Relaxed surfaces of MgLi3NbO5 (P-1)

Miller indices refer to the conventional cell with roughly a = 5.1 Å, b = 5.2 Å, c = 7.9 Å, alpha = 110.3°, beta = 101.6°, gamma = 99.5°. A slab's termination, or an adsorbate's site, needn't be the most stable one. Unless it was free, the lattice is the bulk crystal's, which may come from another functional.

A (-212) slab (30 Li, 10 Mg, 10 Nb and 50 O atoms), relaxed in r2SCAN:
100
Lattice="8.385 0 0 2.129 10.5804 0 0 0 27.197" pbc="T T F"
O 6.253 8.494 7.208
Nb 6.355 8.492 8.925
Li 4.224 2.195 9.339
O 4.041 4.294 9.35
O 8.315 8.396 9.345
O 6.35 2.109 9.444
O 2.04 2.283 9.35
Li 8.38 2.468 9.357
O 8.559 4.349 9.392
O 2.109 6.195 9.394
Mg 4.237 6.298 9.428
O 6.309 6.448 9.378
O 6.317 10.427 9.416
Li 2.37 0.306 9.482
Li 6.324 4.409 9.453
Mg 8.372 6.352 9.519
Li 1.988 8.126 9.479
O 4.308 8.342 9.463
Li 8.195 10.509 9.454
Nb 2.122 4.171 9.67
Nb 6.371 2.151 11.305
Li 6.278 6.418 11.448
O 2.227 8.574 11.408
Li 8.435 8.576 11.405
O 4.169 10.502 11.426
O 6.348 0.098 11.462
Li 1.974 1.985 11.547
O 4.345 2.024 11.549
O 8.299 2.015 11.498
O 6.319 4.084 11.508
O 2.117 4.195 11.516
Li 2.156 6.439 11.528
O 4.196 6.475 11.486
Nb 4.219 8.431 11.545
O 6.176 8.541 11.516
Mg 6.339 10.55 11.459
Li 8.352 4.225 11.563
Li 4.284 4.314 11.574
O 8.382 6.39 11.575
Mg 2.127 10.564 11.761
O 4.196 0.125 13.548
O 6.198 2.184 13.522
Li 4.181 6.276 13.538
Nb 8.438 6.426 13.465
O 4.194 8.463 13.473
Li 2.122 0.046 13.595
O 2.24 2.169 13.585
O 4.205 4.102 13.589
Mg 2.113 4.235 13.599
Mg 6.305 4.235 13.599
O 8.406 4.369 13.608
O 1.985 6.302 13.612
O 8.415 8.346 13.649
Li 2.103 8.425 13.602
Li 6.349 8.553 13.566
Li 8.39 10.498 13.632
O 0.032 0.008 13.724
Nb 4.173 2.045 13.732
Li 8.429 2.195 13.659
O 6.412 6.287 13.675
Mg 4.227 8.487 15.436
O 4.228 2.08 15.622
Li 4.259 4.246 15.634
Li 8.327 4.156 15.623
O 8.266 6.447 15.648
Nb 8.392 0.04 15.652
Li 2.069 2.031 15.669
O 8.414 1.996 15.711
Li 6.332 2.053 15.749
O 2.108 4.276 15.681
O 6.291 4.387 15.689
Li 2.252 6.486 15.65
O 4.311 6.456 15.699
O 6.262 8.373 15.735
Mg 8.4 8.501 15.738
O 8.563 10.51 15.681
O 2.185 8.549 15.771
O 4.127 10.477 15.789
Li 6.305 10.475 15.792
Nb 6.24 6.319 15.892
Nb 2.103 4.3 17.527
O 8.303 0.129 17.734
Li 2.238 0.345 17.718
Mg 4.239 2.119 17.678
Li 6.286 4.062 17.744
Li 1.856 8.164 17.715
Li 6.544 8.543 17.743
O 6.302 2.023 17.819
Mg 8.374 2.173 17.769
O 2.116 2.275 17.804
O 4.051 4.122 17.805
O 8.569 4.176 17.847
Li 4.23 6.003 17.84
O 2.186 6.188 17.847
O 6.261 6.362 17.753
O 8.423 8.624 17.781
O 4.296 0.075 17.852
Li 8.386 6.275 17.858
Nb 8.385 10.559 18.272
O 8.486 10.557 19.989

A (-212) slab (30 Li, 10 Mg, 10 Nb and 50 O atoms), relaxed in r2SCAN:
100
Lattice="8.385 0 0 2.129 10.5804 0 0 0 23.4361" pbc="T T F"
Li 8.493 1.878 7.402
O 6.317 6.484 7.402
Li 1.926 0.096 7.525
Li 4.167 2.228 7.454
O 2.129 2.266 7.487
O 4.025 4.306 7.455
Li 6.399 4.296 7.503
O 8.563 4.344 7.457
O 2.131 6.195 7.501
O 8.296 8.354 7.455
Li 2.067 8.691 7.466
O 6.295 10.345 7.46
Li 8.65 10.575 7.465
O 6.237 2.19 7.583
Mg 4.193 6.292 7.57
Mg 8.476 6.337 7.609
O 2.149 10.569 7.566
O 4.37 8.329 7.664
Nb 6.414 8.484 7.685
Nb 2.092 4.135 7.763
Nb 6.358 2.175 9.415
Mg 8.376 0.043 9.54
Mg 4.19 0.065 9.611
O 6.274 0.144 9.627
O 6.298 4.124 9.637
O 2.101 4.195 9.624
Li 8.362 4.157 9.648
Li 2.138 6.353 9.599
O 4.241 6.481 9.634
O 6.311 8.539 9.577
O 4.25 10.415 9.647
Li 2.027 2.034 9.658
O 4.301 2.07 9.704
O 8.267 2.089 9.67
Li 4.249 4.25 9.669
Li 6.25 6.149 9.658
O 8.385 6.384 9.667
O 2.2 8.509 9.676
Li 8.543 8.603 9.716
Nb 4.063 8.415 9.792
Li 2.162 0.041 11.649
Nb 8.447 6.388 11.559
Li 8.387 10.558 11.637
O 4.199 0.138 11.686
O 2.233 2.178 11.713
O 6.181 2.205 11.676
Li 8.42 2.215 11.709
O 4.196 4.109 11.719
Mg 2.113 4.235 11.718
Mg 6.305 4.235 11.718
O 8.415 4.361 11.717
O 1.992 6.293 11.723
Li 4.191 6.256 11.727
O 8.412 8.333 11.75
O 4.258 8.44 11.665
O 8.353 0.03 11.771
O 6.43 6.265 11.76
Li 2.063 8.429 11.787
Li 6.352 8.493 11.799
Nb 4.163 2.082 11.877
Nb 0.162 0.055 13.644
O 8.309 6.4 13.732
Li 6.197 10.448 13.72
O 8.369 1.99 13.802
Li 2.087 2.118 13.837
O 4.226 2.087 13.769
Li 6.361 2.321 13.778
Li 8.361 4.221 13.767
O 2.125 4.275 13.812
Li 4.249 4.313 13.789
O 6.313 4.347 13.799
Li 2.199 6.437 13.778
O 4.344 6.382 13.766
O 6.336 8.326 13.809
Mg 8.42 8.406 13.825
O 2.104 8.636 13.79
O 4.155 10.542 13.761
Mg 4.235 8.428 13.896
O 8.428 10.512 13.86
Nb 6.252 6.296 14.022
Nb 2.133 4.336 15.673
O 8.24 0.142 15.772
Mg 4.134 2.133 15.827
Nb 8.326 10.567 15.751
Mg 8.418 2.179 15.867
O 2.095 2.276 15.935
Li 6.211 4.174 15.933
O 2.097 6.204 15.949
O 6.374 6.281 15.853
Li 2.299 8.374 15.912
O 4.205 8.482 15.871
O 4.314 0.117 15.981
O 6.294 1.986 16.034
O 4.047 4.127 15.979
O 8.585 4.165 15.981
Li 8.443 6.243 15.982
Li 4.118 6.593 16.034
Li 6.09 8.476 15.971
O 8.444 8.706 15.976
Li 4.288 10.36 15.97

A (12-1) slab (30 Li, 10 Mg, 10 Nb and 50 O atoms), relaxed in r2SCAN:
100
Lattice="8.385 0 0 -2.0791 10.4047 0 0 0 23.5061" pbc="T T F"
O 0.361 6.602 6.846
O 3.986 6.303 7.229
O 0.075 10.294 7.17
Li 4.359 0.142 7.436
O 2.008 4.263 7.382
Li 5.977 6.316 7.371
Li 4.083 8.599 7.43
Li 6.055 10.403 7.375
O 6.281 0.056 7.453
Mg 6.132 1.992 7.49
Mg 2.203 2.062 7.486
O 4.146 2.122 7.471
Li -0.02 4.034 7.513
Li 4.198 4.011 7.494
O 6.504 8.257 7.504
Nb 0.006 8.472 7.539
O 0.079 2.081 7.639
O 6.318 4.14 7.627
Nb 2.171 6.131 7.557
O 2.059 8.304 7.611
Li 4.107 2.091 9.44
O 2.07 6.248 9.432
O 0.029 8.357 9.447
Li 4.156 10.363 9.374
Nb 6.254 4.339 9.534
O 0.051 0.03 9.649
Nb 0.074 1.915 9.601
O 2.004 2.102 9.569
O 6.439 2.197 9.565
O 6.358 6.236 9.553
Mg 6.261 8.331 9.587
Mg 2.188 8.371 9.618
O -0.066 4.139 9.683
O 4.332 4.224 9.682
Li 4.177 6.271 9.66
Li 2.147 0.027 9.796
Li 2.156 4.157 9.765
O 4.229 8.31 9.758
O 2.094 10.403 9.792
Li 0.061 6.261 9.941
O 0.023 2.097 11.595
Li 6.358 2.136 11.622
O 6.314 4.188 11.606
Nb 4.183 0.188 11.703
Li 2.074 2.134 11.683
O 4.256 2.067 11.742
O 6.204 8.345 11.664
O 2.246 8.397 11.653
Li -2.013 10.403 11.725
O 2.248 0.004 11.842
Mg 0.033 4.175 11.753
Mg 4.226 4.175 11.753
Li 6.377 6.216 11.823
O 4.195 6.282 11.764
Nb 4.268 8.162 11.803
Li 0 8.351 11.781
O 2.137 4.161 11.9
Li 2.093 6.214 11.884
O 0.043 6.252 11.912
O 4.126 10.358 11.853
Li 0.005 2.089 13.565
O 4.222 0.04 13.748
Li 6.295 4.192 13.741
Li 6.304 8.322 13.71
O 4.278 8.351 13.714
Li 4.274 2.078 13.846
O 4.119 4.125 13.824
O 0.132 4.211 13.823
Mg 2.19 0.019 13.92
O 2.012 6.152 13.941
O 6.447 6.247 13.937
Nb -0.008 6.434 13.905
O 0.015 8.319 13.857
Mg 4.184 10.383 13.888
O 2.093 2.114 13.953
Nb 2.197 4.011 13.972
O 6.381 2.102 14.074
Li 4.344 6.259 14.066
Li 2.216 8.391 14.132
O -2.042 10.398 14.059
O 6.392 0.046 15.895
Nb 6.28 2.218 15.949
O 2.134 4.21 15.879
O -0.013 6.269 15.867
O 1.947 0.093 16.002
Li 0.086 4.315 15.994
Li 4.253 4.338 16.012
O 4.305 6.228 16.035
Mg 6.248 6.288 16.02
Mg 2.319 6.358 16.016
Nb -2.019 10.283 15.967
Li 2.474 2.033 16.135
O 6.443 4.087 16.124
Li 4.092 8.208 16.07
O 2.17 8.294 16.053
Li 0.317 8.352 16.131
Li 2.289 10.155 16.076
O 4.465 2.046 16.277
O 6.297 8.461 16.336
O -0.295 1.748 16.66

A (1-13) slab (30 Li, 10 Mg, 10 Nb and 50 O atoms), relaxed in r2SCAN:
100
Lattice="6.6776 0 0 0.1487 13.1887 0 0 0 23.4144" pbc="T T F"
O 3.817 7.902 7.28
O 4.042 1.166 7.364
Li 6.355 1.883 7.36
O 1.446 2.566 7.447
Li 0.775 4.307 7.448
O 2.697 5.294 7.418
O 0.237 6.762 7.394
O 5.333 10.656 7.381
Li 0.803 11.335 7.442
Li 1.948 0.695 7.471
Mg 3.298 3.126 7.506
Li 4.866 5.979 7.474
Li 6.141 8.731 7.458
Mg 3.469 9.899 7.535
O 2.938 11.862 7.465
O 5.26 3.924 7.594
Nb 2.117 7.042 7.615
O 6.671 13.087 7.556
O 1.508 9.203 7.651
Nb 4.781 12.567 7.67
Li 1.442 2.579 9.385
Nb 5.467 3.775 9.471
O 2.014 7.202 9.495
Mg 6.677 0.034 9.64
O 6.021 1.992 9.644
O 3.487 3.287 9.595
O 0.563 4.583 9.568
O 4.81 5.908 9.644
Mg 6.709 6.567 9.61
Li 4.179 7.96 9.603
O 6.233 8.592 9.582
Nb 1.309 9.432 9.643
O 3.311 9.823 9.621
O 0.75 11.194 9.629
Li 2.806 11.904 9.564
O 4.819 12.545 9.553
Li 3.952 1.316 9.662
Li 2.609 5.065 9.658
Li 5.321 10.511 9.688
O 1.95 0.607 9.786
O 5.267 4.006 11.545
O 4.071 7.842 11.645
Li 6.142 8.504 11.645
O 1.476 9.2 11.562
O 0.09 0.008 11.73
Nb 2.089 0.523 11.698
Mg 3.351 3.271 11.707
Li 0.685 4.589 11.653
O 2.823 5.271 11.664
Nb 4.612 6.018 11.716
O 6.612 6.533 11.684
Mg 3.425 9.865 11.707
Li 4.881 12.555 11.663
O 3.878 1.27 11.751
Li 6.016 1.952 11.761
Li 1.969 7.175 11.752
Li 0.708 11.226 11.769
O 2.779 11.888 11.769
O 1.435 2.535 11.869
O 5.374 10.53 11.853
O 4.751 5.934 13.628
Li 1.529 9.219 13.727
O 1.891 0.633 13.771
Li 4.092 1.477 13.757
O 6.138 1.958 13.846
O 3.214 3.255 13.82
O 0.68 4.55 13.771
Li 2.749 5.226 13.753
Mg 6.702 6.507 13.774
O 6.1 8.536 13.786
O 3.539 9.907 13.793
Nb 5.541 10.298 13.771
O 0.617 11.138 13.833
Li 2.671 11.77 13.812
Mg 6.819 13.164 13.805
Nb 1.235 2.766 13.943
O 2.031 7.185 13.861
Li 4.044 7.826 13.85
O 4.836 12.528 13.919
Li 5.259 3.962 14.03
Nb 2.069 7.163 15.744
O 1.441 2.617 15.821
O 5.342 10.527 15.763
Nb 4.733 12.688 15.8
Li 1.835 0.562 15.941
Mg 3.403 3.416 15.909
Li 4.753 5.846 15.943
O 0.178 6.643 15.859
O 3.912 7.869 15.949
Mg 3.381 9.831 15.88
O 4.004 1.247 15.996
Li 5.926 2.234 15.967
O 5.255 3.976 15.967
Li 6.047 8.395 15.973
O 1.517 9.074 16.033
Li 0.709 10.999 15.956
O 6.612 12.968 16.021
Li 0.346 4.658 16.055
O 2.659 5.375 16.051
O 3.033 11.828 16.135

A (10-1) slab (18 Li, 6 Mg, 6 Nb and 30 O atoms), relaxed in r2SCAN:
60
Lattice="5.1703 0 0 1.7439 7.653 0 0 0 29.6692" pbc="T T F"
O 1.933 5.599 7.368
Li 3.622 5.922 8.148
O 4.575 4.315 8.36
Li 5.294 2.619 8.458
Nb 6.207 5.192 8.836
O 1.733 3.222 9.308
O 5.312 6.893 9.253
Li 2.865 1.077 9.513
O 4.48 1.937 10.097
Mg 3.51 3.877 10.062
O 2.561 5.774 10.089
Mg 6.884 7.627 10.347
O 1.65 0.886 10.985
Li 4.263 6.469 10.997
O 5.2 4.468 11.07
Nb 0.911 2.727 11.232
O 2.559 3.418 11.939
Li 3.451 1.605 12.037
Li 1.858 5.361 12.013
O 6.048 7.254 12.092
O 5.254 2.322 12.905
Li 4.284 4.223 12.934
Li 0.938 0.422 13.014
O 3.595 6.193 13.043
Nb 5.218 6.97 13.759
O 2.723 1.09 13.937
Li 1.885 3.051 13.944
O 6.08 5.11 14.002
Mg 4.367 1.937 14.835
Mg 2.654 5.764 14.835
O 6.852 7.647 14.791
O 3.625 3.881 14.878
Li 1.678 0.824 15.725
O 0.84 2.785 15.732
O 4.397 6.418 15.667
Nb 5.259 4.558 15.91
O 1.712 5.334 16.627
Li 2.625 3.452 16.655
Li 6.194 7.305 16.735
O 3.479 1.553 16.765
Li 5.282 2.269 17.632
O 4.43 4.274 17.577
O 1.005 0.456 17.73
Li 3.449 6.167 17.656
Nb 2.653 1.148 18.438
O 5.277 7.059 18.599
O 1.913 2.988 18.684
Li 6.214 5.059 18.672
Mg 3.593 3.901 19.322
O 4.254 1.938 19.572
O 2.746 5.754 19.58
Mg 1.797 7.651 19.608
Li 0.698 2.797 20.157
O 1.831 0.652 20.361
O 5.165 4.635 20.417
Nb 4.271 6.335 20.833
Li 3.439 1.256 21.211
O 5.903 7.213 21.309
Li 1.685 5.605 21.521
O 3.374 5.929 22.301
